Relaxed structures from a DFT study of an adlayer of HCOO on Ni(111)

They can include metastable forms and reference structures, such as a clean host or a free molecule. Learned potentials proposed many of the starting structures, and made any amorphous part.

A slab (C7H7Ni64O14, net moment 42.3 μB), relaxed in rev-vdW-DF2 with the first 32 atoms held:
92
Lattice="9.8909 0 0 -4.9455 8.5658 0 0 0 22.5" pbc="T T F"
Ni 0 0 6
Ni 2.473 0 6
Ni 4.946 0 6
Ni 7.418 0 6
Ni -1.236 2.141 6
Ni 1.236 2.141 6
Ni 3.709 2.141 6
Ni 6.182 2.141 6
Ni -2.473 4.283 6
Ni 0 4.283 6
Ni 2.473 4.283 6
Ni 4.946 4.283 6
Ni -3.709 6.424 6
Ni -1.236 6.424 6
Ni 1.236 6.424 6
Ni 3.709 6.424 6
Ni 0 1.428 8.019
Ni 2.473 1.428 8.019
Ni 4.946 1.428 8.019
Ni 7.418 1.428 8.019
Ni -1.236 3.569 8.019
Ni 1.236 3.569 8.019
Ni 3.709 3.569 8.019
Ni 6.182 3.569 8.019
Ni -2.473 5.71 8.019
Ni 0 5.71 8.019
Ni 2.473 5.71 8.019
Ni 4.946 5.71 8.019
Ni -3.709 7.852 8.019
Ni -1.236 7.852 8.019
Ni 1.236 7.852 8.019
Ni 3.709 7.852 8.019
Ni 6.192 0.681 10.015
Ni 8.666 0.719 10.012
Ni 4.943 2.858 9.996
Ni 7.439 2.862 10.003
Ni 1.23 4.979 10.046
Ni 3.712 5.014 10.014
Ni 6.197 4.994 10.033
Ni 2.471 7.118 10.039
Ni 4.945 7.135 10.026
Ni 1.242 0.711 10.058
Ni 3.717 0.702 10.062
Ni 2.482 2.836 10.051
Ni 0.009 2.855 10.067
Ni -1.236 4.999 10.082
Ni -0.008 7.127 10.079
Ni -2.463 7.152 10.054
Ni 6.196 2.132 11.891
Ni 0.03 0.022 12.008
Ni 7.411 0.003 11.997
Ni 8.639 2.138 12.046
Ni 2.483 4.262 11.994
Ni 4.962 4.272 11.991
Ni -3.704 6.421 11.993
Ni 2.481 0.037 12.101
Ni 3.777 2.13 12.065
Ni 1.247 2.16 12.072
Ni 7.384 4.239 12.074
Ni -0.004 4.282 12.086
Ni -1.271 6.433 12.113
Ni 1.216 6.403 12.06
Ni 3.704 6.398 12.097
Ni 0.05 8.556 12.09
O 3.755 7.954 13.407
O 3.677 4.793 13.458
O 6.089 6.4 13.88
O 2.368 0.225 14.045
O 5.346 0.234 14
O 8.34 2.012 13.954
O 1.282 2.184 13.993
O 4.285 2.221 13.974
O 7.089 3.882 13.985
O 0.057 4.391 14.015
O 1.295 6.272 13.99
O -1.555 6.422 14.037
C 7.698 2.925 14.541
C -2.719 6.402 14.53
C 1.797 1.204 14.594
C 4.894 1.272 14.551
C 0.636 5.36 14.57
C 3.552 4.541 14.8
C 3.675 7.983 14.78
H 2.658 3.919 14.996
H 2.689 7.612 15.11
O 4.563 8.365 15.492
H 5.05 1.375 15.643
H 7.642 2.867 15.645
O 4.295 4.96 15.647
H -2.812 6.381 15.63
H 1.773 1.223 15.697
H 0.593 5.406 15.675

A slab (C7H7Ni64O14, net moment 42.2 μB), relaxed in rev-vdW-DF2 with the first 32 atoms held:
92
Lattice="9.8909 0 0 -4.9455 8.5658 0 0 0 22.5" pbc="T T F"
Ni 0 0 6
Ni 2.473 0 6
Ni 4.946 0 6
Ni 7.418 0 6
Ni -1.236 2.141 6
Ni 1.236 2.141 6
Ni 3.709 2.141 6
Ni 6.182 2.141 6
Ni -2.473 4.283 6
Ni 0 4.283 6
Ni 2.473 4.283 6
Ni 4.946 4.283 6
Ni -3.709 6.424 6
Ni -1.236 6.424 6
Ni 1.236 6.424 6
Ni 3.709 6.424 6
Ni 0 1.428 8.019
Ni 2.473 1.428 8.019
Ni 4.946 1.428 8.019
Ni 7.418 1.428 8.019
Ni -1.236 3.569 8.019
Ni 1.236 3.569 8.019
Ni 3.709 3.569 8.019
Ni 6.182 3.569 8.019
Ni -2.473 5.71 8.019
Ni 0 5.71 8.019
Ni 2.473 5.71 8.019
Ni 4.946 5.71 8.019
Ni -3.709 7.852 8.019
Ni -1.236 7.852 8.019
Ni 1.236 7.852 8.019
Ni 3.709 7.852 8.019
Ni 6.192 0.683 10.013
Ni 8.668 0.719 10.011
Ni 4.944 2.858 9.996
Ni 7.438 2.863 10.006
Ni 1.232 4.977 10.046
Ni 3.708 5.011 10.014
Ni 6.2 4.995 10.04
Ni 2.47 7.12 10.029
Ni 4.95 7.133 10.027
Ni 1.242 0.71 10.057
Ni 3.716 0.702 10.062
Ni 2.483 2.839 10.057
Ni 0.007 2.855 10.064
Ni -1.237 4.998 10.083
Ni -0.008 7.127 10.071
Ni -2.465 7.151 10.059
Ni 6.195 2.134 11.893
Ni 0.033 0.016 12.01
Ni 7.413 0.003 11.99
Ni 8.637 2.138 12.045
Ni 2.477 4.262 12.021
Ni 4.956 4.278 11.985
Ni -3.701 6.419 12.017
Ni 1.222 6.403 12.043
Ni 2.483 0.04 12.109
Ni 3.779 2.132 12.066
Ni 1.244 2.157 12.062
Ni 7.384 4.239 12.092
Ni -0.003 4.282 12.083
Ni -1.265 6.434 12.102
Ni 3.706 6.401 12.065
Ni 0.051 8.555 12.082
O 3.739 7.956 13.403
O 3.741 4.772 13.466
O 6.128 6.397 13.925
O 5.337 0.206 13.995
O 8.354 2.005 13.959
O 1.247 2.177 13.969
O 4.319 2.216 13.966
O 7.128 3.89 14.023
O 0.082 4.4 14.001
O 1.333 6.27 13.951
O -1.512 6.458 14.025
O 2.381 0.249 14.057
C 4.9 1.251 14.545
C -2.66 6.443 14.544
C 1.789 1.229 14.59
C 7.74 2.924 14.562
C 0.698 5.352 14.55
C 3.925 4.606 14.807
C 3.616 8.01 14.77
H 4.992 4.69 15.071
H 2.577 7.785 15.069
O 4.532 8.247 15.514
H 5.047 1.344 15.639
O 3.025 4.422 15.59
H -2.715 6.461 15.648
H 1.763 1.273 15.692
H 7.712 2.861 15.667
H 0.68 5.394 15.651

A slab (C8H8Ni64O16, net moment 42.9 μB), relaxed in rev-vdW-DF2 with the first 32 atoms held:
96
Lattice="9.8909 0 0 -4.9455 8.5658 0 0 0 22.5" pbc="T T F"
Ni 0 0 6
Ni 2.473 0 6
Ni 4.946 0 6
Ni 7.418 0 6
Ni -1.236 2.141 6
Ni 1.236 2.141 6
Ni 3.709 2.141 6
Ni 6.182 2.141 6
Ni -2.473 4.283 6
Ni 0 4.283 6
Ni 2.473 4.283 6
Ni 4.946 4.283 6
Ni -3.709 6.424 6
Ni -1.236 6.424 6
Ni 1.236 6.424 6
Ni 3.709 6.424 6
Ni 0 1.428 8.019
Ni 2.473 1.428 8.019
Ni 4.946 1.428 8.019
Ni 7.418 1.428 8.019
Ni -1.236 3.569 8.019
Ni 1.236 3.569 8.019
Ni 3.709 3.569 8.019
Ni 6.182 3.569 8.019
Ni -2.473 5.71 8.019
Ni 0 5.71 8.019
Ni 2.473 5.71 8.019
Ni 4.946 5.71 8.019
Ni -3.709 7.852 8.019
Ni -1.236 7.852 8.019
Ni 1.236 7.852 8.019
Ni 3.709 7.852 8.019
Ni 3.703 0.709 10.041
Ni 8.648 0.709 10.041
Ni 0.004 2.857 10.033
Ni 2.477 2.854 10.024
Ni 4.949 2.857 10.033
Ni 7.423 2.855 10.025
Ni -1.23 4.981 10.049
Ni 1.238 4.99 10.043
Ni 3.715 4.981 10.049
Ni 6.183 4.99 10.043
Ni -2.466 7.138 10.029
Ni 2.48 7.138 10.029
Ni 0.004 7.15 10.042
Ni 4.95 7.15 10.043
Ni 1.237 0.714 10.052
Ni 6.183 0.713 10.051
Ni -1.229 2.134 12.014
Ni 1.258 2.1 12.006
Ni 3.717 2.134 12.015
Ni 6.203 2.099 12.005
Ni -3.705 6.44 12.015
Ni 1.24 6.441 12.016
Ni -1.226 6.458 12.011
Ni 3.72 6.458 12.011
Ni 4.93 0.023 12.07
Ni 9.876 0.024 12.07
Ni -2.456 4.291 12.06
Ni -0.012 4.288 12.094
Ni 2.49 4.291 12.062
Ni 4.934 4.288 12.095
Ni -2.487 8.544 12.064
Ni 2.459 8.544 12.065
O 1.35 3.397 13.459
O 6.295 3.397 13.459
O -1.102 5.219 13.517
O 3.843 5.219 13.518
O -1.166 2.209 13.933
O 3.78 2.209 13.934
O -3.631 6.375 13.935
O 1.315 6.374 13.935
O -0.119 0.226 13.979
O 4.826 0.226 13.979
O -2.589 8.359 13.975
O 2.356 8.359 13.976
C 4.254 1.198 14.538
C 9.198 1.198 14.538
C -3.163 7.39 14.537
C 1.782 7.39 14.537
C 1.485 3.422 14.81
C 6.431 3.423 14.81
C -0.976 5.2 14.861
C 3.97 5.199 14.862
H -0.793 4.173 15.232
H 4.151 4.173 15.232
H 1.663 4.452 15.171
H 6.609 4.453 15.17
O 1.386 2.454 15.523
O 6.332 2.456 15.524
H 4.155 1.172 15.635
H 9.1 1.172 15.634
O -1.09 6.167 15.577
O 3.856 6.167 15.577
H -3.271 7.423 15.632
H 1.675 7.423 15.633

A slab (C8H8Ni64O16, net moment 43 μB), relaxed in rev-vdW-DF2 with the first 32 atoms held:
96
Lattice="9.8909 0 0 -4.9455 8.5658 0 0 0 22.5" pbc="T T F"
Ni 0 0 6
Ni 2.473 0 6
Ni 4.946 0 6
Ni 7.418 0 6
Ni -1.236 2.141 6
Ni 1.236 2.141 6
Ni 3.709 2.141 6
Ni 6.182 2.141 6
Ni -2.473 4.283 6
Ni 0 4.283 6
Ni 2.473 4.283 6
Ni 4.946 4.283 6
Ni -3.709 6.424 6
Ni -1.236 6.424 6
Ni 1.236 6.424 6
Ni 3.709 6.424 6
Ni 0 1.428 8.019
Ni 2.473 1.428 8.019
Ni 4.946 1.428 8.019
Ni 7.418 1.428 8.019
Ni -1.236 3.569 8.019
Ni 1.236 3.569 8.019
Ni 3.709 3.569 8.019
Ni 6.182 3.569 8.019
Ni -2.473 5.71 8.019
Ni 0 5.71 8.019
Ni 2.473 5.71 8.019
Ni 4.946 5.71 8.019
Ni -3.709 7.852 8.019
Ni -1.236 7.852 8.019
Ni 1.236 7.852 8.019
Ni 3.709 7.852 8.019
Ni 3.702 0.709 10.044
Ni 6.182 0.71 10.048
Ni 8.647 0.709 10.044
Ni 0.005 2.857 10.034
Ni 2.476 2.856 10.024
Ni 4.946 2.857 10.026
Ni 7.428 2.859 10.026
Ni 1.238 4.992 10.04
Ni 3.716 4.981 10.047
Ni 6.188 4.983 10.049
Ni -2.466 7.138 10.027
Ni 2.48 7.141 10.029
Ni 4.95 7.148 10.037
Ni 0.003 7.153 10.043
Ni 1.238 0.713 10.053
Ni -1.231 4.981 10.055
Ni -1.224 2.13 12.023
Ni 1.258 2.098 12.007
Ni 3.713 2.136 12.015
Ni 6.203 2.114 11.973
Ni -3.707 6.436 12.002
Ni 1.242 6.448 12.009
Ni -1.222 6.462 12.011
Ni 3.719 6.456 12.008
Ni 4.931 0.03 12.081
Ni 9.876 0.018 12.064
Ni -2.446 4.291 12.113
Ni -0.001 4.29 12.09
Ni 2.488 4.293 12.061
Ni 4.934 4.284 12.095
Ni -2.489 8.54 12.069
Ni 2.457 8.55 12.075
O 6.3 3.326 13.471
O 1.339 3.404 13.46
O -1.143 5.196 13.497
O 3.851 5.21 13.504
O 3.736 2.211 13.944
O -3.642 6.35 13.908
O 1.319 6.378 13.922
O -0.108 0.196 13.976
O 4.814 0.247 14.005
O -1.146 2.182 13.957
O -2.585 8.324 13.981
O 2.334 8.377 14.004
C -0.654 1.17 14.549
C 4.192 1.196 14.55
C -3.163 7.344 14.528
C 1.775 7.383 14.545
C 6.495 3 14.78
C 1.482 3.443 14.811
H 6.484 1.906 14.932
C -1.008 5.195 14.856
C 4.024 5.231 14.851
H -0.867 4.173 15.242
H 4.305 4.241 15.242
H 1.674 4.473 15.161
O 1.378 2.482 15.533
O -1.044 6.191 15.532
O 3.838 6.206 15.539
H 9.17 1.142 15.649
H 4.07 1.167 15.648
H -3.262 7.348 15.624
H 1.658 7.389 15.639
O 6.624 3.813 15.663

A slab (C9H9Ni64O18, net moment 43.7 μB), relaxed in rev-vdW-DF2 with the first 32 atoms held:
100
Lattice="9.8909 0 0 -4.9455 8.5658 0 0 0 22.5" pbc="T T F"
Ni 0 0 6
Ni 2.473 0 6
Ni 4.946 0 6
Ni 7.418 0 6
Ni -1.236 2.141 6
Ni 1.236 2.141 6
Ni 3.709 2.141 6
Ni 6.182 2.141 6
Ni -2.473 4.283 6
Ni 0 4.283 6
Ni 2.473 4.283 6
Ni 4.946 4.283 6
Ni -3.709 6.424 6
Ni -1.236 6.424 6
Ni 1.236 6.424 6
Ni 3.709 6.424 6
Ni 0 1.428 8.019
Ni 2.473 1.428 8.019
Ni 4.946 1.428 8.019
Ni 7.418 1.428 8.019
Ni -1.236 3.569 8.019
Ni 1.236 3.569 8.019
Ni 3.709 3.569 8.019
Ni 6.182 3.569 8.019
Ni -2.473 5.71 8.019
Ni 0 5.71 8.019
Ni 2.473 5.71 8.019
Ni 4.946 5.71 8.019
Ni -3.709 7.852 8.019
Ni -1.236 7.852 8.019
Ni 1.236 7.852 8.019
Ni 3.709 7.852 8.019
Ni 6.188 0.695 10.021
Ni 8.666 0.717 10.028
Ni 4.931 2.848 10.022
Ni 7.4 2.866 10.003
Ni -1.222 5.008 10.033
Ni 1.252 4.987 10.016
Ni 3.702 4.994 10.017
Ni 6.176 5.018 10.027
Ni -0.003 7.123 10.04
Ni 2.493 7.135 10.035
Ni 1.254 0.712 10.08
Ni 3.702 0.707 10.067
Ni 2.468 2.814 10.085
Ni 0.014 2.855 10.051
Ni -2.468 7.139 10.057
Ni 4.962 7.132 10.057
Ni 9.831 0.018 12.009
Ni 6.189 2.135 11.983
Ni 8.6 2.18 11.963
Ni 0.026 4.312 12.033
Ni 2.477 4.292 11.989
Ni 4.951 4.284 11.986
Ni 7.417 4.252 11.96
Ni 1.281 6.412 12
Ni 0.068 8.555 11.993
Ni 2.473 8.556 12.034
Ni 3.75 2.132 12.147
Ni -1.197 6.388 12.113
Ni 3.714 6.392 12.054
Ni 2.485 0.04 12.157
Ni 1.147 2.139 12.247
Ni 6.16 6.396 12.153
O -1.038 7.849 13.446
O -3.829 7.968 13.444
O 2.607 3.016 13.459
O -2.548 5.441 13.485
O 5.309 1.761 13.636
O 7.895 0.055 13.821
O 8.259 2.601 13.828
O 4.906 4.283 13.9
O 1.338 6.367 13.893
O 0.128 4.497 13.964
O 3.86 6.245 13.97
O 0.442 1.847 14.087
C 4.359 5.237 14.531
C 0.775 5.431 14.522
C -0.648 2.27 14.55
C 2.545 2.841 14.831
C -2.548 5.244 14.842
C -0.896 7.926 14.82
C -3.995 8.12 14.826
C 5.596 2.242 14.869
H 6.578 2.727 14.925
C 2.446 8.492 15.023
H 2.619 1.79 15.124
H 1.355 8.364 15.085
H 4.178 0.391 15.176
H -1.752 4.557 15.151
H 4.88 7.855 15.15
O -0.86 6.946 15.518
O -3.127 8.553 15.531
H -0.757 2.321 15.649
O 2.422 3.775 15.578
H 4.312 5.172 15.626
H 0.852 5.43 15.614
O 6.539 5.747 15.584
O 4.887 2.055 15.836
O 3.138 8.543 16.033

A slab (C9H9Ni64O18, net moment 43.6 μB), relaxed in rev-vdW-DF2 with the first 32 atoms held:
100
Lattice="9.8909 0 0 -4.9455 8.5658 0 0 0 22.5" pbc="T T F"
Ni 0 0 6
Ni 2.473 0 6
Ni 4.946 0 6
Ni 7.418 0 6
Ni -1.236 2.141 6
Ni 1.236 2.141 6
Ni 3.709 2.141 6
Ni 6.182 2.141 6
Ni -2.473 4.283 6
Ni 0 4.283 6
Ni 2.473 4.283 6
Ni 4.946 4.283 6
Ni -3.709 6.424 6
Ni -1.236 6.424 6
Ni 1.236 6.424 6
Ni 3.709 6.424 6
Ni 0 1.428 8.019
Ni 2.473 1.428 8.019
Ni 4.946 1.428 8.019
Ni 7.418 1.428 8.019
Ni -1.236 3.569 8.019
Ni 1.236 3.569 8.019
Ni 3.709 3.569 8.019
Ni 6.182 3.569 8.019
Ni -2.473 5.71 8.019
Ni 0 5.71 8.019
Ni 2.473 5.71 8.019
Ni 4.946 5.71 8.019
Ni -3.709 7.852 8.019
Ni -1.236 7.852 8.019
Ni 1.236 7.852 8.019
Ni 3.709 7.852 8.019
Ni 1.258 0.713 10.035
Ni 6.19 0.674 10.041
Ni 0.013 2.84 10.031
Ni 4.93 2.841 10.026
Ni 7.432 2.842 10.013
Ni -1.23 5.011 10.031
Ni 1.232 4.99 10.026
Ni 3.698 4.994 10.028
Ni 6.175 4.991 10.01
Ni -2.468 7.146 10.049
Ni 4.96 7.13 10.024
Ni 3.702 0.715 10.084
Ni 8.645 0.697 10.057
Ni 2.496 2.862 10.066
Ni -0.018 7.143 10.063
Ni 2.49 7.139 10.057
Ni 6.229 2.137 11.928
Ni -0.011 0.02 11.978
Ni 8.659 2.118 12.041
Ni 1.234 2.174 12.02
Ni 7.4 4.206 11.969
Ni -0.02 4.253 12.008
Ni 4.936 4.27 11.998
Ni 1.256 6.433 11.976
Ni 3.748 6.424 12.028
Ni 6.17 6.396 12.031
Ni 5.014 0.019 12.077
Ni 2.449 4.348 12.066
Ni -1.213 6.369 12.132
Ni 2.458 0.013 12.161
Ni 3.701 2.209 12.197
Ni 2.518 8.519 12.227
O -2.599 5.45 13.422
O 5.24 1.684 13.474
O -1.144 7.829 13.457
O -3.963 8.232 13.547
O 2.353 2.025 13.604
O 1.076 6.434 13.837
O -0.246 4.208 13.916
O 4.864 4.244 13.924
O 4.198 6.377 13.892
O -1.11 2.156 13.95
O 2.279 4.57 13.993
O 7.342 0.06 14.119
C -0.663 3.192 14.531
C 4.487 5.308 14.498
C 1.556 5.481 14.505
H 6.745 2.53 14.603
C 5.779 2.026 14.696
C -2.73 5.412 14.799
C -1.038 7.922 14.841
C -4.3 8.465 14.84
H -0.242 0.536 14.931
C 2.409 2.414 14.906
H 3.802 0.393 15.186
H 3.419 2.69 15.229
H -3.019 6.391 15.211
O 7.282 4.404 15.443
C 2.565 8.33 15.387
O -0.824 6.979 15.547
O 1.456 2.345 15.649
H -0.65 3.205 15.625
H 4.449 5.328 15.601
H 1.353 5.447 15.583
O 5.232 1.789 15.744
O -3.677 8.012 15.772
O 2.782 7.252 15.922
H 7.421 0.669 16.031

A slab (C9H9Ni64O18, net moment 43.6 μB), relaxed in rev-vdW-DF2 with the first 32 atoms held:
100
Lattice="9.8909 0 0 -4.9455 8.5658 0 0 0 22.5" pbc="T T F"
Ni 0 0 6
Ni 2.473 0 6
Ni 4.946 0 6
Ni 7.418 0 6
Ni -1.236 2.141 6
Ni 1.236 2.141 6
Ni 3.709 2.141 6
Ni 6.182 2.141 6
Ni -2.473 4.283 6
Ni 0 4.283 6
Ni 2.473 4.283 6
Ni 4.946 4.283 6
Ni -3.709 6.424 6
Ni -1.236 6.424 6
Ni 1.236 6.424 6
Ni 3.709 6.424 6
Ni 0 1.428 8.019
Ni 2.473 1.428 8.019
Ni 4.946 1.428 8.019
Ni 7.418 1.428 8.019
Ni -1.236 3.569 8.019
Ni 1.236 3.569 8.019
Ni 3.709 3.569 8.019
Ni 6.182 3.569 8.019
Ni -2.473 5.71 8.019
Ni 0 5.71 8.019
Ni 2.473 5.71 8.019
Ni 4.946 5.71 8.019
Ni -3.709 7.852 8.019
Ni -1.236 7.852 8.019
Ni 1.236 7.852 8.019
Ni 3.709 7.852 8.019
Ni 1.258 0.708 10.029
Ni 6.194 0.704 10.021
Ni 8.655 0.692 10.028
Ni 0.012 2.836 10.027
Ni 7.42 2.849 10.033
Ni -1.228 5.001 10.037
Ni 1.229 4.976 10.037
Ni 3.696 4.995 10.034
Ni 6.182 5.009 10.035
Ni -0.01 7.124 10.031
Ni 2.469 7.129 10.047
Ni 4.957 7.118 10.034
Ni 3.704 0.726 10.059
Ni 2.501 2.856 10.07
Ni 4.931 2.857 10.057
Ni -2.466 7.145 10.056
Ni 5.018 0.001 11.958
Ni 9.868 0.023 11.975
Ni 6.196 2.144 11.998
Ni 8.652 2.099 12.008
Ni 1.236 2.16 12.008
Ni -0.024 4.215 12.04
Ni 7.405 4.222 11.991
Ni 4.939 4.321 12.015
Ni 1.233 6.398 12.007
Ni 3.703 6.438 12.035
Ni 2.498 0.04 12.124
Ni 2.455 4.322 12.059
Ni -1.194 6.382 12.112
Ni 6.173 6.418 12.117
Ni 2.497 8.55 12.08
Ni 3.735 2.215 12.29
O -3.903 7.923 13.436
O -1.04 8.025 13.418
O -2.358 5.48 13.456
O 2.293 1.936 13.604
O 5.252 1.989 13.634
O -1.071 1.929 13.907
O 5.005 4.519 13.909
O 0.961 6.258 13.896
O 2.107 8.537 13.896
O -0.26 4 13.967
O 2.273 4.456 13.985
O 3.87 6.442 13.953
C -0.685 2.961 14.535
C 1.552 5.344 14.527
C 4.429 5.457 14.521
H 6.867 2.267 14.837
C -2.19 5.405 14.826
C -4.007 8.054 14.804
C -0.785 8.25 14.764
C 5.774 2.244 14.868
C 2.345 2.324 14.917
H 0.713 0.523 15.1
H 0.251 7.993 15.051
C 2.633 8.325 15.08
H 8.636 0.039 15.198
H -1.596 6.242 15.215
H 3.362 2.556 15.263
O 3.315 0.095 15.511
O 7.285 4.501 15.495
O 1.37 2.305 15.637
H -0.809 2.978 15.625
H 1.464 5.338 15.627
H 4.41 5.405 15.622
O -3.879 7.124 15.557
O 5.125 2.378 15.874
O 1.98 7.914 16.033

A slab (C10H10Ni64O20, net moment 44.5 μB), relaxed in rev-vdW-DF2 with the first 32 atoms held:
104
Lattice="9.8909 0 0 -4.9455 8.5658 0 0 0 22.5" pbc="T T F"
Ni 0 0 6
Ni 2.473 0 6
Ni 4.946 0 6
Ni 7.418 0 6
Ni -1.236 2.141 6
Ni 1.236 2.141 6
Ni 3.709 2.141 6
Ni 6.182 2.141 6
Ni -2.473 4.283 6
Ni 0 4.283 6
Ni 2.473 4.283 6
Ni 4.946 4.283 6
Ni -3.709 6.424 6
Ni -1.236 6.424 6
Ni 1.236 6.424 6
Ni 3.709 6.424 6
Ni 0 1.428 8.019
Ni 2.473 1.428 8.019
Ni 4.946 1.428 8.019
Ni 7.418 1.428 8.019
Ni -1.236 3.569 8.019
Ni 1.236 3.569 8.019
Ni 3.709 3.569 8.019
Ni 6.182 3.569 8.019
Ni -2.473 5.71 8.019
Ni 0 5.71 8.019
Ni 2.473 5.71 8.019
Ni 4.946 5.71 8.019
Ni -3.709 7.852 8.019
Ni -1.236 7.852 8.019
Ni 1.236 7.852 8.019
Ni 3.709 7.852 8.019
Ni 3.724 0.68 10.039
Ni 8.67 0.714 10.012
Ni 0.027 2.876 10.048
Ni 4.965 2.856 10.032
Ni 7.428 2.863 10.004
Ni 6.166 4.984 10.025
Ni -2.464 7.134 10.027
Ni 2.476 7.141 9.998
Ni 4.925 7.124 10.044
Ni -0.014 7.151 10
Ni 1.258 0.689 10.062
Ni 6.174 0.688 10.051
Ni 2.486 2.856 10.06
Ni -1.211 4.999 10.077
Ni 1.244 4.976 10.079
Ni 3.694 4.989 10.112
Ni 3.801 2.079 11.938
Ni -1.215 2.169 11.948
Ni 1.15 6.553 11.891
Ni 7.397 0.014 11.997
Ni 1.239 2.124 12.03
Ni 6.216 2.109 11.979
Ni 7.406 4.298 11.998
Ni -3.7 6.415 11.966
Ni -1.189 6.455 12.029
Ni -4.919 8.564 12.045
Ni 4.953 4.247 12.124
Ni 3.723 6.417 12.1
Ni -2.392 8.542 12.143
Ni 2.461 4.149 12.242
Ni -0.045 4.31 12.226
O 2.108 5.839 13.334
O 1.212 0.747 13.488
O 3.648 7.93 13.492
O -1.147 7.658 13.593
O 3.886 1.735 13.833
O -1.213 2.135 13.839
O -3.507 6.482 13.847
O 6.485 1.774 13.861
O 7.226 4.413 13.878
O 4.489 4.556 13.938
O 2.23 3.211 13.996
O -0.053 4.537 14.102
Ni 5.288 0.282 14.357
C 7.611 2.011 14.463
C 3.011 2.388 14.522
C -3.107 5.443 14.453
C 1.822 6.082 14.603
C 1.012 0.579 14.85
C 3.68 7.86 14.862
O 1.277 7.126 14.972
C -1.436 7.58 14.966
H -3.754 8.103 15.137
C 4.69 4.099 15.158
H 8.05 0.098 15.346
H 5.559 3.427 15.286
H 2.25 5.364 15.321
C -0.144 4.101 15.351
H -1.798 8.535 15.388
O 4.261 7.012 15.484
O 0.673 1.453 15.598
H 7.596 2.074 15.56
H 2.966 2.175 15.604
H 6.741 5.436 15.551
O -1.266 6.606 15.649
H 0.85 3.965 15.824
O -1.146 3.9 16.012
O 3.956 4.354 16.105
O 5.603 0.837 16.221
O 3.52 1.007 17.113
C 4.751 1.019 17.182
H 5.255 1.211 18.157

A slab (C10H10Ni64O20, net moment 44.2 μB), relaxed in rev-vdW-DF2 with the first 32 atoms held:
104
Lattice="9.8909 0 0 -4.9455 8.5658 0 0 0 22.5" pbc="T T F"
Ni 0 0 6
Ni 2.473 0 6
Ni 4.946 0 6
Ni 7.418 0 6
Ni -1.236 2.141 6
Ni 1.236 2.141 6
Ni 3.709 2.141 6
Ni 6.182 2.141 6
Ni -2.473 4.283 6
Ni 0 4.283 6
Ni 2.473 4.283 6
Ni 4.946 4.283 6
Ni -3.709 6.424 6
Ni -1.236 6.424 6
Ni 1.236 6.424 6
Ni 3.709 6.424 6
Ni 0 1.428 8.019
Ni 2.473 1.428 8.019
Ni 4.946 1.428 8.019
Ni 7.418 1.428 8.019
Ni -1.236 3.569 8.019
Ni 1.236 3.569 8.019
Ni 3.709 3.569 8.019
Ni 6.182 3.569 8.019
Ni -2.473 5.71 8.019
Ni 0 5.71 8.019
Ni 2.473 5.71 8.019
Ni 4.946 5.71 8.019
Ni -3.709 7.852 8.019
Ni -1.236 7.852 8.019
Ni 1.236 7.852 8.019
Ni 3.709 7.852 8.019
Ni 1.214 0.697 10.024
Ni 3.705 0.715 9.985
Ni 6.205 0.714 10.037
Ni 2.466 2.849 9.982
Ni -0.033 2.85 10.026
Ni 4.972 2.864 10.041
Ni -1.261 4.976 10.03
Ni 1.23 5.003 9.983
Ni 3.74 5.012 10.034
Ni -2.499 7.135 10.035
Ni -0.003 7.127 9.99
Ni 2.515 7.145 10.039
Ni 8.676 0.705 10.094
Ni 7.426 2.835 10.122
Ni 6.196 4.997 10.115
Ni 4.972 7.145 10.164
Ni 1.253 2.157 11.926
Ni 2.449 4.273 11.91
Ni -1.21 6.414 11.946
Ni -0.029 8.535 11.933
Ni 2.464 0.036 11.977
Ni 3.648 2.13 11.954
Ni 0.013 4.319 11.991
Ni 1.204 6.419 11.955
Ni 6.109 2.124 12.137
Ni 4.952 4.224 12.098
Ni 3.711 6.466 12.147
Ni 2.531 8.501 12.067
Ni -1.177 2.146 12.18
Ni -2.411 4.225 12.202
Ni -3.622 6.458 12.258
Ni -4.805 8.527 12.827
O 7.337 1.327 13.415
O 4.912 5.656 13.426
O 0.283 1.826 13.543
O 4.648 2.76 13.476
O 2.214 7.015 13.503
O -2.099 6.399 13.6
O 2.69 0.509 13.818
O 2.428 4.263 13.785
O -0.091 8.532 13.816
O 0.226 4.614 13.87
O 7.234 3.843 14.057
C 3.783 0.266 14.415
C 1.361 4.467 14.422
O 5.063 7.954 14.707
C 7.34 1.194 14.806
C 4.95 5.631 14.845
C 0.66 2.125 14.863
C 4.562 2.896 14.859
H -0.513 6.445 14.889
C -1.611 6.459 14.854
C 2.194 7.119 14.867
H 1.751 2.129 14.974
H 8.36 1.06 15.177
H 5.982 5.699 15.209
H 3.118 7.574 15.236
H 5.47 3.339 15.305
C -2.215 3.968 15.294
H -1.159 4.238 15.408
H 3.786 0.3 15.513
O 6.358 1.237 15.482
O 3.602 2.549 15.491
H 1.424 4.495 15.519
O 3.973 5.471 15.517
O 1.276 6.754 15.555
O -0.156 2.377 15.706
O -2.303 6.527 15.846
C -4.348 8.13 15.938
O 1.463 0.323 16.322
O 6.961 3.787 16.271
H 5.014 7.469 16.664
